Relaxed structures: P-4m2 CdZnTe2(100) [zincblende (110)] on P21/c Ba2TiO4(10-1)

3 cells of CdZnTe2(100) on 1 of Ba2TiO4(10-1), with [011] along [010]; the film is strained by −1.2% and −4.1% in the plane and +2.6% along its normal. The learned potential PET-MAD placed the film on the substrate, for up to three pairs of terminations. DFT then relaxed up to 6 Å on each side of the interface, with the rest of the substrate held and the rest of the film rigid, and the same atoms of each slab alone.

The interface (24 Ba, 15 Cd, 48 O, 30 Te, 12 Ti and 15 Zn atoms), relaxed in r2SCAN+rVV10:
144
Lattice="7.6536 0 0 0 10.497 0 0 0 53.76" pbc="T T F"
O 0.936 0.413 6.8
O 4.827 2.398 6.917
Ba 2.191 2.599 7.279
O 3.703 9.778 7.521
Ba 6.048 0.283 7.745
O 5.271 5.269 7.926
Ti 5.717 3.523 8.002
O 7.555 3.457 7.958
Ti 1.97 10.087 8.014
Ba 3.798 7.308 8.212
Ba 0.019 6.218 8.449
O 1.312 8.497 8.587
O 1.928 0.828 9.381
O 2.398 5.77 9.642
O 5.297 2.916 9.67
O 5.892 7.609 9.707
O 6.219 10.436 10.554
Ba 0.02 2.288 10.842
O 7.563 5.057 10.867
Ba 4.984 5.149 11.014
Ti 5.535 8.811 11.021
Ba 3.81 1.307 11.224
Ti 1.672 5.25 11.21
Ba 1.205 8.904 11.211
O 3.757 8.923 11.226
O 2.439 3.667 11.657
O 2.032 6.476 12.508
O 1.341 0.73 12.641
O 6.312 8.313 12.606
O 5.622 2.567 12.739
O 5.209 5.358 13.68
O 3.91 0.063 13.937
Ba 6.448 0.152 14.043
Ba 3.83 7.769 13.999
Ti 5.966 3.741 14.084
Ti 2.139 0.236 14.206
Ba 2.622 3.825 14.246
Ba 0.004 6.705 14.29
O 0.083 3.913 14.352
O 1.383 9.116 14.609
O 1.795 1.409 15.55
O 5.168 3.247 15.648
O 2.486 6.16 15.683
O 5.859 7.997 15.782
O 6.271 0.291 16.722
Ba 7.65 2.702 17.041
O 7.57 5.494 16.98
Ba 5.032 5.582 17.086
Ti 5.514 9.171 17.126
Ti 1.687 5.666 17.248
Ba 3.823 1.638 17.332
Ba 1.205 9.255 17.288
O 3.744 9.344 17.394
O 2.444 4.049 17.651
O 2.032 6.84 18.592
O 1.341 1.093 18.726
O 6.312 8.677 18.691
O 5.622 2.931 18.824
O 5.277 5.718 19.676
Ba 6.412 0.512 20.112
Ba 3.873 8.095 20.101
O 3.842 0.689 20.151
Ti 5.964 4.116 20.166
Ti 2.058 0.517 20.294
Ba 2.648 4.167 20.32
Ba 0.009 7.052 20.301
O 0.06 4.301 20.52
O 1.447 9.306 20.475
O 1.387 1.407 21.737
O 5.213 3.616 21.762
O 3.105 6.313 21.824
O 5.883 8.493 21.837
O 6.137 0.674 22.775
O 2.014 4.025 22.966
O 0.546 6.707 23.04
O 3.51 9.867 22.99
Ba 3.652 2.009 23.075
Ba 7.424 2.95 23.062
Ti 5.273 9.614 23.13
Ti 2.138 5.81 23.243
Ba 0.967 9.302 23.214
Ba 5.544 6.359 23.535
O 3.272 6.08 24.667
O 5.859 8.802 24.676
Te 5.332 1.746 26.179
Te 0.073 5.246 26.186
Te 2.532 9.055 26.317
Zn 5.134 9.517 26.322
Zn 2.527 6.431 26.392
Zn 7.444 2.886 27.115
Cd 3.969 2.654 28.473
Cd 6.404 6.108 28.532
Te 3.691 5.425 28.563
Te 6.259 8.881 28.629
Cd 1.29 9.555 28.695
Te 1.297 1.857 28.872
Te 5.215 1.798 30.858
Te 0.105 5.321 30.866
Zn 2.616 6.13 30.884
Te 2.698 8.744 30.939
Zn 5.158 9.67 30.899
Zn 0.012 2.727 30.998
Te 1.18 1.899 33.178
Cd 3.866 2.63 33.179
Te 3.732 5.398 33.178
Cd 6.418 6.129 33.179
Te 6.283 8.897 33.178
Cd 1.315 9.628 33.179
Zn 0.051 2.664 35.45
Zn 2.602 6.163 35.45
Zn 5.154 9.662 35.45
Te 5.235 1.77 35.451
Te 0.133 5.269 35.451
Te 2.684 8.768 35.451
Te 1.18 1.899 37.722
Cd 3.866 2.63 37.724
Te 3.732 5.398 37.722
Cd 6.418 6.129 37.724
Te 6.283 8.897 37.722
Cd 1.315 9.628 37.724
Te 5.235 1.77 39.996
Zn 0.051 2.664 39.995
Te 0.133 5.269 39.996
Zn 2.602 6.163 39.995
Te 2.684 8.768 39.996
Zn 5.154 9.662 39.995
Te 1.18 1.899 42.267
Cd 3.866 2.63 42.268
Te 3.732 5.398 42.267
Cd 6.418 6.129 42.268
Te 6.283 8.897 42.267
Cd 1.315 9.628 42.268
Te 5.272 1.768 44.503
Te 0.17 5.267 44.503
Te 2.721 8.766 44.503
Zn 0.112 2.649 44.596
Zn 2.663 6.148 44.596
Zn 5.214 9.647 44.596
Cd 3.481 2.901 46.232
Cd 6.032 6.401 46.232
Cd 0.929 9.899 46.232
Te 1.003 2.034 46.975
Te 3.554 5.533 46.975
Te 6.105 9.032 46.975

The strained slab of P-4m2 CdZnTe2(100) [zincblende (110)] alone (15 Cd, 30 Te and 15 Zn atoms), relaxed in r2SCAN+rVV10:
60
Lattice="7.6536 0 0 0 10.497 0 0 0 34.56" pbc="T T F"
Te 5.147 1.82 6.829
Te 0.045 5.319 6.829
Te 2.596 8.818 6.829
Zn 7.328 2.91 7.695
Zn 2.226 6.409 7.695
Zn 4.777 9.908 7.695
Cd 3.914 2.602 9.219
Cd 6.465 6.101 9.219
Cd 1.363 9.6 9.219
Te 1.207 1.882 9.499
Te 3.759 5.381 9.499
Te 6.31 8.88 9.499
Te 5.197 1.791 11.619
Te 0.094 5.29 11.619
Te 2.646 8.789 11.619
Zn 0.019 2.679 11.72
Zn 2.57 6.178 11.719
Zn 5.121 9.677 11.719
Te 1.178 1.891 13.934
Cd 3.864 2.622 13.935
Te 3.729 5.39 13.934
Cd 6.415 6.121 13.935
Te 6.28 8.889 13.934
Cd 1.313 9.62 13.935
Te 5.233 1.762 16.207
Zn 0.049 2.656 16.206
Te 0.13 5.261 16.207
Zn 2.6 6.155 16.206
Te 2.681 8.76 16.207
Zn 5.151 9.654 16.206
Te 1.178 1.891 18.479
Cd 3.864 2.622 18.48
Te 3.729 5.39 18.479
Cd 6.415 6.121 18.48
Te 6.28 8.889 18.479
Cd 1.313 9.62 18.48
Te 5.233 1.762 20.752
Zn 0.049 2.656 20.751
Te 0.13 5.261 20.752
Zn 2.6 6.155 20.751
Te 2.681 8.76 20.752
Zn 5.151 9.654 20.751
Te 1.178 1.891 23.023
Cd 3.864 2.622 23.024
Te 3.729 5.39 23.023
Cd 6.415 6.121 23.024
Te 6.28 8.889 23.023
Cd 1.313 9.62 23.024
Te 5.27 1.76 25.259
Te 0.168 5.259 25.259
Te 2.719 8.758 25.259
Zn 0.109 2.641 25.353
Zn 2.661 6.14 25.353
Zn 5.212 9.639 25.353
Cd 3.478 2.893 26.988
Cd 6.029 6.392 26.988
Cd 0.927 9.891 26.988
Te 1 2.026 27.731
Te 3.552 5.525 27.731
Te 6.103 9.024 27.731

The interface (24 Ba, 15 Cd, 48 O, 30 Te, 12 Ti and 15 Zn atoms), relaxed in r2SCAN+rVV10:
144
Lattice="7.6536 0 0 0 10.497 0 0 0 53.76" pbc="T T F"
O 0.936 0.413 6.9
O 4.827 2.398 7.016
Ba 2.191 2.599 7.378
O 3.703 9.778 7.621
Ba 6.048 0.283 7.844
O 5.271 5.269 8.025
Ti 5.717 3.523 8.101
O 7.555 3.457 8.057
Ti 1.97 10.087 8.114
Ba 3.798 7.308 8.312
Ba 0.019 6.218 8.548
O 1.312 8.497 8.686
O 1.928 0.828 9.48
O 2.398 5.77 9.741
O 5.297 2.916 9.77
O 5.892 7.609 9.807
O 6.219 10.436 10.653
Ba 0.02 2.288 10.942
O 7.563 5.057 10.967
Ba 4.984 5.149 11.113
Ti 5.535 8.811 11.121
Ba 3.81 1.307 11.323
Ti 1.672 5.25 11.31
Ba 1.205 8.904 11.31
O 3.757 8.923 11.326
O 2.439 3.667 11.756
O 2.032 6.476 12.607
O 1.341 0.73 12.741
O 6.312 8.313 12.705
O 5.622 2.567 12.839
O 5.209 5.358 13.78
O 3.91 0.063 14.037
Ba 6.448 0.152 14.143
Ba 3.83 7.769 14.099
Ti 5.966 3.741 14.183
Ti 2.139 0.236 14.305
Ba 2.622 3.825 14.345
Ba 0.004 6.705 14.39
O 0.083 3.913 14.451
O 1.383 9.116 14.709
O 1.795 1.409 15.649
O 5.168 3.247 15.748
O 2.486 6.16 15.783
O 5.859 7.997 15.881
O 6.271 0.291 16.822
Ba 7.65 2.702 17.141
O 7.57 5.494 17.079
Ba 5.032 5.582 17.185
Ti 5.514 9.171 17.225
Ti 1.687 5.666 17.348
Ba 3.823 1.638 17.432
Ba 1.205 9.255 17.388
O 3.744 9.344 17.494
O 2.444 4.049 17.751
O 2.032 6.84 18.692
O 1.341 1.093 18.825
O 6.312 8.677 18.79
O 5.622 2.931 18.924
O 5.264 5.739 19.844
O 3.912 0.39 20
Ba 6.46 0.513 20.115
Ba 3.838 8.147 20.136
Ti 6.026 4.119 20.237
O 0.153 4.178 20.335
Ti 2.192 0.638 20.394
Ba 2.677 4.262 20.413
Ba 0.019 7.132 20.519
O 1.481 9.52 20.852
O 2.095 1.901 21.727
O 5.271 3.676 21.849
O 5.664 8.451 21.969
O 2.562 6.626 22.138
O 6.447 0.753 22.634
O 7.574 5.633 22.768
Ba 0.085 2.916 23.038
Ba 5.108 6.123 23.243
Ti 5.811 9.693 23.324
Ti 1.543 5.901 23.502
Ba 4.012 2.221 23.558
Ba 1.758 9.271 23.628
O 2.317 4.28 23.985
O 4.193 10.226 24.011
O 6.962 9.019 24.486
O 1.363 7.053 24.822
Te 6.547 4.403 26.025
Cd 7.158 7.415 26.076
Te 1.632 1.126 26.169
Cd 1.675 3.986 26.209
Te 4.318 7.614 26.33
Cd 4.116 10.313 26.38
Te 5.718 1.041 28.317
Zn 0.566 0.217 28.433
Zn 5.61 3.667 28.367
Te 3.114 4.525 28.485
Te 0.738 8.101 28.453
Zn 3.182 7.13 28.593
Cd 4.382 0.255 30.646
Te 1.672 0.925 30.718
Te 6.707 4.434 30.658
Cd 6.947 7.212 30.657
Cd 1.722 3.683 30.75
Te 4.279 7.976 30.791
Zn 0.526 0.161 32.97
Te 5.709 1.055 32.971
Zn 5.628 3.66 32.97
Te 3.158 4.554 32.971
Zn 3.077 7.159 32.97
Te 0.607 8.053 32.971
Cd 4.341 0.196 35.244
Te 1.655 0.927 35.243
Cd 1.789 3.695 35.244
Te 6.757 4.426 35.243
Cd 6.892 7.194 35.244
Te 4.206 7.925 35.243
Zn 0.526 0.161 37.515
Te 5.709 1.055 37.516
Zn 5.628 3.66 37.515
Te 3.158 4.554 37.516
Zn 3.077 7.159 37.515
Te 0.607 8.053 37.516
Cd 4.341 0.196 39.789
Te 1.655 0.927 39.788
Cd 1.789 3.695 39.789
Te 6.757 4.426 39.788
Cd 6.892 7.194 39.789
Te 4.206 7.925 39.788
Zn 0.526 0.161 42.06
Te 5.709 1.055 42.061
Zn 5.628 3.66 42.06
Te 3.158 4.554 42.061
Zn 3.077 7.159 42.06
Te 0.607 8.053 42.061
Te 1.729 0.965 44.247
Te 6.832 4.464 44.247
Te 4.28 7.963 44.247
Cd 4.448 0.253 44.466
Cd 1.897 3.752 44.466
Cd 6.999 7.251 44.466
Zn 5.289 3.431 46.038
Zn 2.738 6.93 46.038
Zn 0.186 10.429 46.038
Te 5.65 1.015 46.883
Te 3.099 4.514 46.883
Te 0.548 8.013 46.883

The strained slab of P-4m2 CdZnTe2(100) [zincblende (110)] alone (15 Cd, 30 Te and 15 Zn atoms), relaxed in r2SCAN+rVV10:
60
Lattice="7.6536 0 0 0 10.497 0 0 0 34.56" pbc="T T F"
Te 1.442 0.792 6.832
Te 6.544 4.289 6.831
Te 3.994 7.789 6.83
Cd 1.367 3.421 7.586
Cd 6.468 6.919 7.587
Cd 3.918 10.419 7.586
Zn 0.543 0.167 9.202
Zn 5.645 3.666 9.202
Zn 3.095 7.165 9.202
Te 5.704 1.047 9.32
Te 3.153 4.546 9.322
Te 0.603 8.046 9.321
Te 1.629 0.921 11.528
Te 6.731 4.42 11.527
Te 4.18 7.919 11.528
Cd 4.316 0.196 11.586
Cd 1.765 3.695 11.586
Cd 6.868 7.193 11.585
Zn 0.527 0.159 13.817
Te 5.711 1.052 13.818
Zn 5.63 3.658 13.817
Te 3.16 4.551 13.818
Zn 3.079 7.157 13.817
Te 0.609 8.05 13.818
Cd 4.342 0.193 16.091
Te 1.656 0.924 16.09
Cd 1.791 3.692 16.091
Te 6.759 4.423 16.09
Cd 6.894 7.191 16.091
Te 4.208 7.922 16.09
Zn 0.527 0.159 18.362
Te 5.711 1.052 18.363
Zn 5.63 3.658 18.362
Te 3.16 4.551 18.363
Zn 3.079 7.157 18.362
Te 0.609 8.05 18.363
Cd 4.342 0.193 20.636
Te 1.656 0.924 20.634
Cd 1.791 3.692 20.636
Te 6.759 4.423 20.634
Cd 6.894 7.191 20.636
Te 4.208 7.922 20.634
Zn 0.527 0.159 22.907
Te 5.711 1.052 22.908
Zn 5.63 3.658 22.907
Te 3.16 4.551 22.908
Zn 3.079 7.157 22.907
Te 0.609 8.05 22.908
Te 1.731 0.962 25.093
Te 6.833 4.461 25.093
Te 4.282 7.96 25.093
Cd 4.45 0.25 25.313
Cd 1.899 3.749 25.313
Cd 7.001 7.248 25.313
Zn 5.291 3.428 26.885
Zn 2.739 6.927 26.885
Zn 0.188 10.426 26.885
Te 5.652 1.012 27.73
Te 3.101 4.511 27.73
Te 0.549 8.01 27.73
